Relaxed point defects in Zn2GaO2N (Cmc21)

Each is one defect in a periodic cell, named by the atoms that it adds and removes. Nearby atoms may have rearranged, and its site needn't be the most stable one. Unless it was free, the lattice is the bulk crystal's, which may come from another functional.

Cu in place of one Zn atom (CuGa12N12O24Zn23, charge -1), relaxed in r2SCAN:
72
Lattice="-9.6069 0 0 -4.8034 8.3851 0 0 0 -10.4584" pbc="T T T"
Zn -3.24 3.739 -10.451
Cu -8.213 1.017 -10.435
O -6.293 1.843 -9.856
O -3.247 1.815 -9.883
O -11.148 4.648 -9.885
O -8.059 4.634 -9.876
O -12.853 7.354 -9.857
O -6.339 7.404 -9.876
N -4.808 4.698 -9.781
N -9.584 7.503 -9.777
N -9.694 1.976 -9.707
Zn -6.374 1.819 -7.875
Zn -3.25 1.83 -7.867
Ga -9.611 1.932 -7.85
Zn -11.156 4.646 -7.867
Zn -8.056 4.627 -7.857
Ga -4.806 4.719 -7.898
Zn -6.347 7.434 -7.855
Zn -12.87 7.455 -7.876
Ga -9.603 7.516 -7.892
O -6.343 3.757 -7.263
O -3.259 3.756 -7.276
O -11.146 6.565 -7.266
O -8.06 6.551 -7.269
N -4.804 0.875 -7.153
O -8.074 0.968 -7.213
O -1.549 0.957 -7.233
N -4.802 6.462 -7.153
N -9.612 3.691 -7.134
Ga -4.8 0.871 -5.269
Ga -9.607 3.674 -5.255
Zn -3.242 3.748 -5.253
Ga -4.793 6.456 -5.268
Zn -8.051 0.957 -5.196
Zn -1.545 0.957 -5.219
Zn -6.346 3.744 -5.245
Zn -8.046 6.543 -5.247
Zn -11.156 6.554 -5.248
O -6.329 1.837 -4.651
O -3.262 1.834 -4.646
O -11.152 4.637 -4.647
O -8.057 4.628 -4.645
O -12.865 7.409 -4.649
O -6.338 7.416 -4.649
N -9.613 1.932 -4.529
N -4.793 4.706 -4.544
N -9.596 7.506 -4.546
Ga -4.795 4.712 -2.655
Ga -9.599 7.514 -2.657
Zn -6.356 1.827 -2.6
Zn -3.245 1.837 -2.618
Ga -9.581 1.917 -2.633
Zn -11.159 4.634 -2.617
Zn -8.049 4.624 -2.618
Zn -12.857 7.434 -2.602
Zn -6.34 7.424 -2.621
O -8.043 0.95 -2.133
O -1.535 0.958 -2.048
O -6.336 3.759 -2.045
O -3.255 3.752 -2.034
O -8.055 6.548 -2.049
O -11.135 6.551 -2.045
N -4.789 0.87 -1.927
N -9.608 3.675 -1.924
N -4.8 6.452 -1.926
Ga -4.812 0.874 -0.034
Zn -1.514 0.935 -0.02
Ga -9.6 3.665 -0.032
Zn -6.361 3.712 -0.007
Zn -8.041 6.541 -0.019
Ga -4.778 6.459 -0.033
Zn -11.16 6.572 -0.009

Cu in place of one Zn atom (CuGa12N12O24Zn23, charge +3), loosely relaxed in r2SCAN:
72
Lattice="-9.6069 0 0 -4.8034 8.3851 0 0 0 -10.4584" pbc="T T T"
Zn -11.168 6.5 -10.452
O -3.155 1.795 -9.893
O -11.089 4.54 -9.883
O -8.073 4.792 -9.87
O -12.924 7.312 -9.782
O -6.319 7.403 -9.848
N -8.681 2.048 -9.684
N -4.806 4.589 -9.749
N -9.665 7.537 -9.742
O -7.335 2.238 -9.541
Zn -3.217 1.839 -7.828
Zn -11.143 4.602 -7.846
Zn -8.018 4.693 -7.83
Ga -4.795 4.664 -7.848
Zn -12.835 7.345 -7.762
Zn -6.339 7.39 -7.809
Ga -9.614 7.521 -7.841
Ga -9.463 1.837 -7.738
Zn -6.396 1.842 -7.677
O -1.468 0.962 -7.378
O -3.23 3.736 -7.269
O -11.11 6.507 -7.257
O -8.066 6.587 -7.256
N -4.797 0.904 -7.174
N -9.555 3.638 -7.24
O -6.355 3.758 -7.228
O -8.015 0.846 -7.134
N -4.807 6.413 -7.146
Ga -4.808 0.888 -5.266
Zn -1.551 0.934 -5.278
Ga -9.595 3.667 -5.314
Ga -4.807 6.425 -5.264
Zn -6.359 3.759 -5.205
Zn -3.242 3.756 -5.244
Zn -11.15 6.531 -5.23
Zn -8.067 6.565 -5.227
Zn -8.038 0.911 -5.123
O -3.244 1.821 -4.687
O -11.125 4.613 -4.68
O -8.083 4.638 -4.682
O -6.339 7.421 -4.678
O -6.342 1.837 -4.615
N -9.619 1.921 -4.598
O -12.874 7.375 -4.615
N -4.796 4.692 -4.524
N -9.62 7.53 -4.545
Zn -3.278 1.89 -2.703
Ga -9.657 1.987 -2.732
Zn -11.177 4.664 -2.657
Zn -8.071 4.689 -2.682
Ga -4.807 4.719 -2.651
Zn -6.355 7.406 -2.688
Ga -9.649 7.534 -2.674
Zn -6.39 1.898 -2.609
Zn -12.888 7.384 -2.645
O -8.136 1.02 -2.078
O -1.547 0.988 -2.07
N -9.613 3.699 -1.953
O -6.382 3.797 -2.018
O -3.257 3.768 -2.043
O -11.169 6.577 -2.002
O -8.087 6.609 -2.044
N -4.827 0.93 -1.928
N -4.831 6.467 -1.889
Cu -8.343 0.484 -0.317
Zn -1.718 0.723 -0.194
Ga -4.592 0.76 -0.117
Ga -9.49 3.789 -0.107
Zn -3.218 3.737 -0.043
Zn -6.429 3.872 -0.046
Ga -4.837 6.341 -0.009
Zn -8.087 6.614 -0.042

Cu in place of one Zn atom (CuGa12N12O24Zn23, charge +2, atomic moments summing to 0.9 μB), loosely relaxed in r2SCAN:
72
Lattice="-9.6069 0 0 -4.8034 8.3851 0 0 0 -10.4584" pbc="T T T"
O -3.102 1.784 -9.904
O -11.094 4.552 -9.881
O -8.07 4.804 -9.86
N -4.824 4.554 -9.757
O -12.913 7.256 -9.804
O -6.305 7.389 -9.849
N -9.648 7.544 -9.752
N -8.827 2.079 -9.665
O -7.365 2.175 -9.594
Ga -4.808 4.66 -7.858
Ga -9.613 7.539 -7.851
Zn -6.439 1.847 -7.751
Zn -3.217 1.843 -7.836
Ga -9.467 1.901 -7.762
Zn -11.142 4.618 -7.844
Zn -8.032 4.696 -7.829
Zn -12.851 7.364 -7.786
Zn -6.332 7.412 -7.809
O -1.466 0.986 -7.376
O -3.235 3.744 -7.272
O -11.115 6.533 -7.268
O -8.065 6.607 -7.256
N -4.822 0.93 -7.202
N -9.569 3.678 -7.179
O -6.366 3.763 -7.224
N -4.811 6.41 -7.153
O -8.045 0.86 -7.138
Ga -4.817 0.903 -5.292
Zn -1.535 0.952 -5.285
Ga -9.601 3.689 -5.282
Ga -4.805 6.423 -5.27
Zn -6.37 3.756 -5.208
Zn -3.241 3.764 -5.245
Zn -11.154 6.543 -5.241
Zn -8.063 6.567 -5.229
Zn -8.046 0.915 -5.132
O -3.246 1.825 -4.7
O -11.139 4.633 -4.651
O -6.334 7.431 -4.684
O -6.344 1.837 -4.617
N -9.616 1.936 -4.579
O -8.078 4.652 -4.643
O -12.877 7.374 -4.629
N -9.618 7.544 -4.56
N -4.803 4.688 -4.526
Zn -3.254 1.881 -2.708
Ga -9.622 1.97 -2.71
Zn -6.344 7.403 -2.69
Ga -9.638 7.534 -2.684
Zn -6.396 1.867 -2.596
Zn -11.16 4.655 -2.633
Zn -8.066 4.673 -2.641
Ga -4.816 4.696 -2.649
Zn -12.885 7.371 -2.642
O -8.116 0.96 -2.107
O -1.535 0.977 -2.07
O -6.378 3.768 -2.005
O -3.253 3.759 -2.043
O -11.15 6.574 -2.014
O -8.08 6.607 -2.048
N -4.804 0.926 -1.939
N -9.608 3.683 -1.923
N -4.833 6.441 -1.9
Cu -8.402 0.522 -0.262
Zn -1.594 0.745 -0.166
Ga -4.548 0.763 -0.13
Ga -9.49 3.771 -0.066
Zn -3.212 3.733 -0.039
Zn -6.457 3.793 -0.007
Ga -4.831 6.311 -0.019
Zn -11.163 6.515 0
Zn -8.068 6.614 -0.043

Cu in place of one Zn atom (CuGa24N24O48Zn47, charge +1), relaxed in r2SCAN:
144
Lattice="9.6069 5.5901 -5.2292 9.6069 -5.5901 5.2292 0 -11.1802 -5.2292" pbc="T T T"
Ga 9.65 -3.691 -7.85
Zn 8.048 -6.553 -7.842
Zn 11.161 -6.555 -7.815
O 6.34 -7.418 -7.257
O 12.875 -7.418 -7.251
O 8.089 -4.625 -7.277
O 11.179 -4.631 -7.244
N 9.621 -1.928 -7.172
N 9.601 -7.511 -7.142
Ga 4.796 -10.302 -5.258
Ga 14.425 -10.315 -5.263
Ga 9.609 -7.524 -5.253
Ga 4.811 -4.718 -5.264
Ga 14.424 -4.725 -5.255
Ga 9.613 -1.933 -5.27
Ga 9.587 3.651 -5.262
Cu 1.55 -10.245 -5.235
Zn 8.054 -10.232 -5.239
Zn 11.168 -10.229 -5.236
Zn 17.683 -10.248 -5.24
Zn 3.275 -7.43 -5.24
Zn 6.363 -7.435 -5.232
Zn 12.874 -7.442 -5.224
Zn 15.975 -7.439 -5.238
Zn 8.06 -4.646 -5.237
Zn 11.176 -4.648 -5.212
Zn 12.869 -1.851 -5.232
Zn 6.352 -1.845 -5.235
Zn 8.05 0.944 -5.235
Zn 11.16 0.947 -5.233
O 6.355 -3.76 -4.651
O 8.069 -0.975 -4.659
O 11.153 -0.971 -4.658
O 6.34 -9.353 -4.639
O 12.886 -9.357 -4.642
O 15.995 -9.359 -4.648
O 3.243 -9.333 -4.624
O 8.07 -6.558 -4.642
O 11.159 -6.567 -4.642
O 12.884 -3.767 -4.639
N 9.608 -9.275 -4.535
N 4.816 -6.463 -4.535
N 14.43 -6.477 -4.534
N 9.614 -3.68 -4.548
N 9.604 1.906 -4.536
Ga 14.412 -12.044 -2.652
Ga 9.604 -3.66 -2.657
Zn 8.06 -12.124 -2.626
Zn 11.163 -12.123 -2.636
Ga 4.807 -12.047 -2.643
Zn 3.279 -9.33 -2.611
Zn 6.371 -9.331 -2.609
Ga 9.613 -9.254 -2.647
Zn 12.866 -9.331 -2.616
Zn 15.977 -9.334 -2.612
Zn 1.57 -6.536 -2.613
Ga 4.81 -6.452 -2.648
Zn 8.056 -6.534 -2.615
Zn 11.163 -6.538 -2.614
Ga 14.418 -6.458 -2.644
Zn 17.672 -6.541 -2.611
Zn 3.247 -3.733 -2.613
Zn 6.35 -3.734 -2.623
Zn 12.86 -3.74 -2.611
Zn 15.967 -3.744 -2.611
Ga 4.786 -0.863 -2.643
Zn 8.043 -0.948 -2.626
Zn 11.157 -0.945 -2.627
Ga 14.41 -0.864 -2.649
Zn 6.342 1.848 -2.615
Zn 12.857 1.846 -2.609
Ga 9.601 1.923 -2.645
O 6.352 -13.003 -2.032
O 12.868 -13.002 -2.033
O 8.074 -10.217 -2.02
O 11.156 -10.214 -2.031
O 3.272 -7.417 -2.026
O 6.348 -7.414 -2.026
O 12.874 -7.415 -2.03
O 15.962 -7.416 -2.032
O 1.542 -4.623 -2.029
O 8.059 -4.616 -2.039
O 11.146 -4.618 -2.037
O 17.678 -4.629 -2.033
O 3.241 -1.815 -2.014
O 6.331 -1.817 -2.029
O 12.867 -1.821 -2.036
O 15.949 -1.827 -2.03
O 8.054 0.967 -2.035
O 11.148 0.969 -2.033
N 9.614 -13.096 -1.933
N 4.82 -10.301 -1.914
N 14.422 -10.296 -1.925
N 9.609 -7.504 -1.922
N 4.8 -4.701 -1.923
N 14.412 -4.709 -1.919
N 9.601 -1.909 -1.939
N 4.785 0.889 -1.916
N 14.416 0.886 -1.922
Ga 9.655 -13.101 -0.056
Ga 9.6 -1.923 -0.051
Zn 8.07 -10.246 0.003
Zn 11.174 -10.223 -0.007
Ga 9.603 -7.518 -0.034
Zn 6.359 -7.439 -0.002
Zn 12.852 -7.432 -0.006
Ga 4.8 -4.713 -0.035
Ga 14.405 -4.724 -0.03
Zn 8.044 -4.638 -0.017
Zn 11.153 -4.639 -0.015
Zn 15.952 -1.854 -0.006
Zn 3.222 -1.824 0.013
Zn 6.338 -1.838 -0.008
Zn 12.858 -1.845 -0.013
O 8.101 -12.194 0.586
O 11.168 -12.147 0.586
O 6.362 -9.36 0.589
O 12.877 -9.348 0.589
O 8.064 -6.555 0.586
O 11.142 -6.555 0.59
O 6.339 -3.752 0.584
O 12.861 -3.763 0.586
O 15.949 -3.767 0.587
O 3.255 -3.744 0.588
O 1.491 -0.953 0.619
O 8.054 -0.971 0.579
O 11.144 -0.97 0.573
O 17.664 -0.968 0.586
N 9.661 -14.89 0.686
N 9.614 -9.27 0.692
N 4.806 -6.464 0.691
N 14.405 -6.472 0.697
N 9.597 -3.672 0.673
N 4.783 -0.871 0.696
N 14.41 -0.881 0.691
Ga 9.609 -9.254 2.579
Zn 8.046 -6.538 2.61
Zn 11.139 -6.528 2.615
Zn 6.357 -3.739 2.608
Ga 9.599 -3.659 2.555
Zn 12.842 -3.734 2.612
O 8.07 -4.618 3.204
O 11.129 -4.606 3.198
N 9.598 -7.505 3.309

Cu in place of one Zn atom (CuGa24N24O48Zn47, atomic moments summing to 0.9 μB), relaxed in r2SCAN:
144
Lattice="9.6069 5.5901 -5.2292 9.6069 -5.5901 5.2292 0 -11.1802 -5.2292" pbc="T T T"
Ga 9.642 -3.678 -7.865
Zn 11.161 -6.551 -7.83
Zn 8.056 -6.547 -7.844
O 6.343 -7.416 -7.259
O 8.084 -4.623 -7.271
O 12.874 -7.422 -7.25
O 11.168 -4.632 -7.243
N 9.622 -1.923 -7.162
N 9.604 -7.511 -7.142
Ga 4.789 -10.303 -5.253
Ga 14.428 -10.314 -5.263
Ga 9.613 -7.524 -5.255
Ga 4.813 -4.718 -5.264
Ga 14.422 -4.726 -5.258
Ga 9.615 -1.934 -5.268
Ga 9.603 3.651 -5.256
Cu 1.546 -10.246 -5.23
Zn 8.054 -10.23 -5.237
Zn 11.169 -10.228 -5.235
Zn 17.691 -10.242 -5.241
Zn 3.269 -7.432 -5.237
Zn 6.361 -7.435 -5.233
Zn 12.874 -7.439 -5.227
Zn 15.972 -7.436 -5.236
Zn 8.066 -4.644 -5.24
Zn 11.173 -4.646 -5.219
Zn 12.869 -1.851 -5.233
Zn 6.355 -1.845 -5.234
Zn 8.052 0.939 -5.237
Zn 11.159 0.948 -5.233
O 8.071 -0.978 -4.651
O 11.155 -0.972 -4.651
O 6.344 -9.353 -4.643
O 12.884 -9.357 -4.642
O 15.982 -9.357 -4.647
O 3.264 -9.323 -4.624
O 8.072 -6.559 -4.643
O 11.158 -6.566 -4.638
O 6.357 -3.762 -4.649
O 12.882 -3.767 -4.635
N 9.61 -9.273 -4.534
N 4.815 -6.462 -4.537
N 14.424 -6.474 -4.53
N 9.615 -3.68 -4.539
N 9.6 1.9 -4.536
Zn 8.053 -12.128 -2.622
Zn 11.161 -12.124 -2.629
Ga 4.801 -12.046 -2.645
Ga 14.41 -12.046 -2.649
Zn 3.264 -9.334 -2.618
Zn 6.359 -9.332 -2.615
Ga 9.608 -9.253 -2.646
Zn 12.866 -9.333 -2.616
Zn 15.977 -9.337 -2.618
Zn 1.566 -6.537 -2.621
Ga 4.805 -6.455 -2.649
Zn 8.055 -6.538 -2.616
Zn 11.162 -6.538 -2.611
Ga 14.414 -6.458 -2.642
Zn 17.674 -6.549 -2.62
Zn 3.249 -3.737 -2.613
Zn 6.351 -3.739 -2.622
Ga 9.604 -3.661 -2.65
Zn 12.861 -3.745 -2.609
Zn 15.967 -3.748 -2.615
Ga 4.79 -0.863 -2.64
Zn 8.046 -0.949 -2.622
Zn 11.16 -0.948 -2.623
Ga 14.41 -0.867 -2.648
Zn 6.344 1.845 -2.614
Zn 12.857 1.844 -2.614
Ga 9.601 1.924 -2.647
O 6.346 -13.005 -2.033
O 12.867 -13.001 -2.033
O 8.068 -10.214 -2.028
O 11.154 -10.209 -2.033
O 3.268 -7.415 -2.026
O 6.346 -7.414 -2.029
O 12.872 -7.417 -2.027
O 15.96 -7.418 -2.033
O 1.541 -4.621 -2.031
O 8.061 -4.62 -2.038
O 11.147 -4.619 -2.03
O 17.676 -4.632 -2.034
O 3.247 -1.821 -2.022
O 6.336 -1.822 -2.032
O 12.869 -1.826 -2.032
O 15.95 -1.83 -2.03
O 8.056 0.967 -2.032
O 11.146 0.968 -2.032
N 9.61 -13.093 -1.935
N 4.813 -10.3 -1.915
N 14.421 -10.296 -1.925
N 9.608 -7.504 -1.921
N 4.802 -4.706 -1.923
N 14.415 -4.71 -1.917
N 9.604 -1.909 -1.934
N 4.79 0.886 -1.915
N 14.413 0.882 -1.922
Ga 9.642 -13.11 -0.052
Zn 8.069 -10.247 -0.003
Zn 11.17 -10.224 -0.007
Ga 9.608 -7.518 -0.031
Zn 6.36 -7.44 -0.003
Zn 12.859 -7.432 -0.002
Ga 4.803 -4.721 -0.034
Ga 14.41 -4.723 -0.027
Zn 8.048 -4.64 -0.014
Zn 11.157 -4.636 -0.002
Ga 9.604 -1.924 -0.046
Zn 3.23 -1.837 0.008
Zn 6.342 -1.838 -0.007
Zn 12.863 -1.846 -0.006
Zn 15.962 -1.849 -0.004
O 8.09 -12.176 0.582
O 11.161 -12.143 0.581
O 6.361 -9.36 0.587
O 12.877 -9.35 0.587
O 8.067 -6.556 0.586
O 11.148 -6.556 0.588
O 3.261 -3.761 0.587
O 6.342 -3.757 0.582
O 12.869 -3.762 0.587
O 15.953 -3.765 0.588
O 1.515 -0.986 0.618
O 8.06 -0.969 0.581
O 11.148 -0.968 0.576
O 17.671 -0.971 0.587
N 9.648 -14.87 0.689
N 9.612 -9.269 0.692
N 4.809 -6.47 0.693
N 14.411 -6.471 0.699
N 9.596 -3.67 0.679
N 4.79 -0.876 0.696
N 14.414 -0.88 0.692
Ga 9.606 -9.253 2.581
Zn 8.051 -6.539 2.614
Zn 11.141 -6.527 2.619
Zn 6.354 -3.741 2.608
Ga 9.601 -3.661 2.566
Zn 12.839 -3.743 2.621
O 8.063 -4.619 3.198
O 11.129 -4.611 3.179
N 9.599 -7.508 3.313

One interstitial H atom (Ga12HN12O24Zn24, charge +1), loosely relaxed in r2SCAN:
73
Lattice="-9.6069 0 0 -4.8034 8.3851 0 0 0 -10.4584" pbc="T T T"
H -8.735 1.676 -9.868
O -6.329 1.818 -9.901
O -3.198 1.848 -9.874
O -11.157 4.618 -9.868
O -8.063 4.633 -9.879
O -12.845 7.382 -9.877
O -6.325 7.431 -9.881
N -4.808 4.703 -9.785
N -9.586 7.52 -9.781
N -9.68 2.004 -9.692
Ga -4.814 4.73 -7.898
Ga -9.604 7.532 -7.889
Zn -6.371 1.854 -7.844
Zn -3.26 1.868 -7.839
Ga -9.644 1.96 -7.769
Zn -11.184 4.664 -7.831
Zn -8.064 4.659 -7.847
Zn -6.366 7.448 -7.848
Zn -12.872 7.454 -7.837
O -8.087 0.991 -7.282
O -6.358 3.773 -7.286
O -3.273 3.778 -7.267
O -11.153 6.585 -7.286
O -8.069 6.573 -7.27
N -4.812 0.895 -7.175
O -1.563 0.979 -7.243
N -4.816 6.477 -7.177
N -9.624 3.722 -7.135
Ga -4.796 0.884 -5.288
Ga -9.608 3.706 -5.25
Zn -6.355 3.776 -5.264
Ga -4.818 6.467 -5.294
Zn -11.144 6.563 -5.265
Zn -8.052 0.973 -5.236
Zn -1.557 0.968 -5.21
Zn -3.251 3.765 -5.238
Zn -8.052 6.565 -5.242
O -6.339 1.854 -4.69
O -12.871 7.429 -4.701
O -3.268 1.846 -4.645
O -8.061 4.649 -4.645
O -11.154 4.656 -4.642
N -4.805 4.727 -4.555
O -6.342 7.437 -4.649
N -9.603 1.945 -4.55
N -9.606 7.528 -4.549
Ga -9.608 1.943 -2.667
Zn -6.303 1.898 -2.702
Ga -4.807 4.732 -2.672
Zn -12.875 7.377 -2.72
Ga -9.603 7.533 -2.665
Zn -3.251 1.852 -2.63
Zn -11.165 4.65 -2.63
Zn -8.058 4.658 -2.633
Zn -6.354 7.437 -2.632
O -8.034 0.956 -2.138
O -1.528 0.979 -2.033
O -6.349 3.776 -2.048
O -3.264 3.77 -2.048
O -11.151 6.582 -2.028
O -8.065 6.573 -2.039
N -4.815 0.893 -1.915
N -9.606 3.683 -1.924
N -4.801 6.477 -1.931
Zn -7.49 0.563 -0.356
Ga -9.613 3.739 -0.052
Ga -4.705 0.887 -0.03
Zn -1.52 0.928 -0.034
Zn -6.359 3.756 -0.033
Zn -3.26 3.758 -0.032
Ga -4.802 6.449 -0.047
Zn -11.089 6.484 -0.007
Zn -8.029 6.553 -0.021

One interstitial H atom (Ga12HN12O24Zn24, charge -1), relaxed in r2SCAN:
73
Lattice="-9.6069 0 0 -4.8034 8.3851 0 0 0 -10.4584" pbc="T T T"
Zn -1.536 0.982 -10.438
Zn -3.199 3.722 -10.408
Zn -6.321 3.751 -10.44
O -3.308 1.773 -10.045
O -11.105 4.693 -9.962
O -6.329 1.831 -9.887
O -8.041 4.637 -9.885
O -12.847 7.422 -9.871
O -6.329 7.423 -9.881
N -9.541 1.903 -9.791
N -9.598 7.511 -9.791
N -4.767 4.713 -9.741
H -1.885 2.823 -8.56
Zn -6.323 1.849 -7.854
Zn -3.136 1.936 -7.9
Ga -9.663 1.955 -7.892
Zn -11.202 4.531 -7.878
Zn -8.056 4.647 -7.859
Zn -6.35 7.433 -7.851
Ga -9.593 7.54 -7.904
Ga -4.808 4.75 -7.845
Zn -12.844 7.443 -7.841
O -8.047 0.988 -7.289
O -6.35 3.775 -7.268
O -11.125 6.543 -7.296
O -8.059 6.564 -7.284
N -4.71 0.928 -7.208
O -1.468 0.879 -7.167
N -9.562 3.695 -7.121
O -3.35 3.869 -7.085
N -4.801 6.498 -7.14
Ga -4.754 0.89 -5.314
Zn -8.045 0.966 -5.276
Ga -9.579 3.674 -5.251
Zn -6.334 3.77 -5.253
Zn -11.14 6.531 -5.28
Zn -8.03 6.548 -5.262
Ga -4.796 6.469 -5.258
Zn -1.523 0.961 -5.198
Zn -3.249 3.77 -5.139
O -6.318 1.84 -4.703
O -12.849 7.427 -4.66
O -3.243 1.832 -4.606
O -11.117 4.637 -4.613
O -8.039 4.643 -4.628
O -6.337 7.419 -4.619
N -9.591 7.517 -4.596
N -9.57 1.927 -4.519
N -4.819 4.739 -4.491
Zn -6.363 1.856 -2.679
Ga -9.608 7.514 -2.71
Zn -3.255 1.84 -2.574
Ga -9.587 1.927 -2.637
Zn -11.149 4.633 -2.59
Zn -8.042 4.64 -2.616
Ga -4.803 4.73 -2.614
Zn -12.859 7.429 -2.638
Zn -6.347 7.438 -2.604
O -8.043 0.957 -2.053
O -11.143 6.566 -2.071
O -8.068 6.565 -2.051
N -4.841 0.864 -1.986
O -1.524 0.971 -2.03
O -6.338 3.756 -2.011
O -3.259 3.767 -2.018
N -9.586 3.674 -1.921
N -4.795 6.48 -1.9
Ga -4.832 0.845 -0.101
Zn -8.018 0.943 -0.022
Ga -9.588 3.664 -0.032
Ga -4.778 6.461 -0.014
Zn -11.142 6.568 -0.039
Zn -8.044 6.556 -0.018

One interstitial Be atom (BeGa12N12O24Zn24, charge +2), loosely relaxed in r2SCAN:
73
Lattice="-9.6069 0 0 -4.8034 8.3851 0 0 0 -10.4584" pbc="T T T"
Zn -11.099 6.498 -10.452
Zn -8.097 6.504 -10.448
O -11.141 4.586 -9.864
O -8.073 4.585 -9.863
O -6.3 1.868 -9.829
O -3.31 1.863 -9.827
O -13.089 7.605 -9.821
O -6.129 7.61 -9.823
N -9.609 1.742 -9.742
N -4.805 4.694 -9.735
N -9.602 7.507 -9.737
Be -9.605 0.075 -9.601
Zn -3.269 1.849 -7.794
Ga -9.611 1.947 -7.776
Zn -6.349 1.853 -7.794
Zn -11.181 4.634 -7.827
Zn -8.042 4.632 -7.829
Ga -4.807 4.724 -7.844
Ga -9.608 7.516 -7.844
Zn -12.82 7.419 -7.694
Zn -6.402 7.42 -7.695
O -6.347 3.77 -7.252
O -3.265 3.766 -7.254
O -8.066 0.971 -7.247
O -1.548 0.972 -7.244
N -9.612 3.699 -7.158
O -11.138 6.544 -7.244
O -8.08 6.539 -7.246
N -4.81 0.868 -7.135
N -4.809 6.474 -7.134
Ga -4.804 0.85 -5.254
Ga -9.607 3.675 -5.26
Zn -8.04 0.944 -5.201
Zn -1.563 0.947 -5.201
Zn -6.363 3.746 -5.23
Zn -3.239 3.743 -5.23
Ga -4.803 6.447 -5.241
Zn -11.143 6.525 -5.197
Zn -8.063 6.523 -5.197
O -6.337 1.827 -4.657
O -3.27 1.824 -4.655
N -9.603 1.917 -4.569
O -11.143 4.615 -4.619
O -8.071 4.612 -4.618
N -4.8 4.692 -4.555
O -12.863 7.406 -4.643
O -6.35 7.409 -4.644
N -9.603 7.496 -4.502
Zn -6.317 1.849 -2.668
Zn -3.299 1.846 -2.668
Ga -9.608 1.922 -2.7
Ga -4.805 4.685 -2.685
Zn -11.157 4.612 -2.601
Zn -8.068 4.613 -2.602
Zn -12.849 7.405 -2.636
Zn -6.371 7.406 -2.636
Ga -9.608 7.505 -2.619
O -8.053 0.96 -2.102
O -1.556 0.962 -2.102
O -6.345 3.749 -2.025
O -3.267 3.744 -2.023
N -4.807 6.44 -1.963
O -11.156 6.54 -1.974
O -8.059 6.538 -1.975
N -4.809 0.87 -1.897
N -9.612 3.625 -1.882
Zn -7.855 1.143 -0.192
Zn -1.75 1.15 -0.194
Ga -4.805 6.324 -0.123
Ga -4.804 0.869 -0.019
Ga -9.606 3.608 -0.006
Zn -6.341 3.759 -0.022
Zn -3.266 3.757 -0.016

One interstitial Mg atom (Ga12MgN12O24Zn24, charge +2), loosely relaxed in r2SCAN:
73
Lattice="-9.6069 0 0 -4.8034 8.3851 0 0 0 -10.4584" pbc="T T T"
Ga -9.602 3.455 -10.408
Zn -6.352 3.747 -10.45
Zn -3.246 3.745 -10.449
Zn -11.37 6.696 -10.172
Zn -7.838 6.694 -10.174
O -11.067 4.682 -9.97
O -8.14 4.676 -9.964
O -6.346 1.815 -9.88
O -3.258 1.812 -9.878
N -9.604 7.442 -9.824
O -12.988 7.482 -9.765
O -6.223 7.49 -9.769
N -9.605 1.797 -9.692
N -4.799 4.704 -9.745
Zn -11.163 4.627 -7.86
Zn -8.058 4.625 -7.856
Ga -4.804 4.722 -7.854
Ga -9.607 7.516 -7.881
Zn -6.371 1.842 -7.847
Zn -3.242 1.838 -7.846
Ga -9.608 1.884 -7.803
Zn -12.909 7.462 -7.717
Zn -6.312 7.463 -7.718
O -6.357 3.761 -7.284
O -3.251 3.757 -7.287
O -11.158 6.554 -7.312
O -8.058 6.552 -7.311
N -4.808 0.878 -7.196
O -8.055 0.976 -7.195
O -1.553 0.977 -7.194
N -9.611 3.669 -7.19
N -4.807 6.44 -7.076
Ga -4.802 0.888 -5.309
Ga -9.605 3.666 -5.306
Zn -6.328 3.743 -5.267
Zn -3.27 3.738 -5.267
Zn -11.171 6.548 -5.266
Zn -8.037 6.548 -5.264
Zn -8.047 0.954 -5.173
Zn -1.551 0.954 -5.172
Ga -4.802 6.447 -5.193
O -11.151 4.626 -4.693
O -8.06 4.625 -4.693
O -6.331 1.836 -4.649
O -3.272 1.831 -4.649
O -12.856 7.411 -4.593
O -6.355 7.413 -4.594
N -9.604 7.511 -4.602
N -9.602 1.947 -4.519
N -4.798 4.69 -4.507
Zn -11.251 4.539 -2.74
Zn -7.964 4.543 -2.74
Ga -9.609 7.61 -2.748
Zn -6.353 1.849 -2.636
Zn -3.259 1.847 -2.638
Ga -9.605 1.943 -2.644
Ga -4.802 4.71 -2.628
Zn -12.844 7.415 -2.58
Zn -6.376 7.416 -2.579
O -8.067 0.974 -2.026
O -1.539 0.978 -2.027
O -3.268 3.746 -2.005
O -6.337 3.751 -2.005
O -11.068 6.517 -1.975
O -8.146 6.511 -1.976
N -4.805 0.898 -1.928
N -9.607 3.729 -1.874
N -4.806 6.464 -1.896
Mg -9.609 5.632 -0.961
Ga -4.802 0.871 -0.048
Zn -8.036 0.957 -0.022
Zn -1.566 0.96 -0.027
Ga -4.803 6.438 -0.017
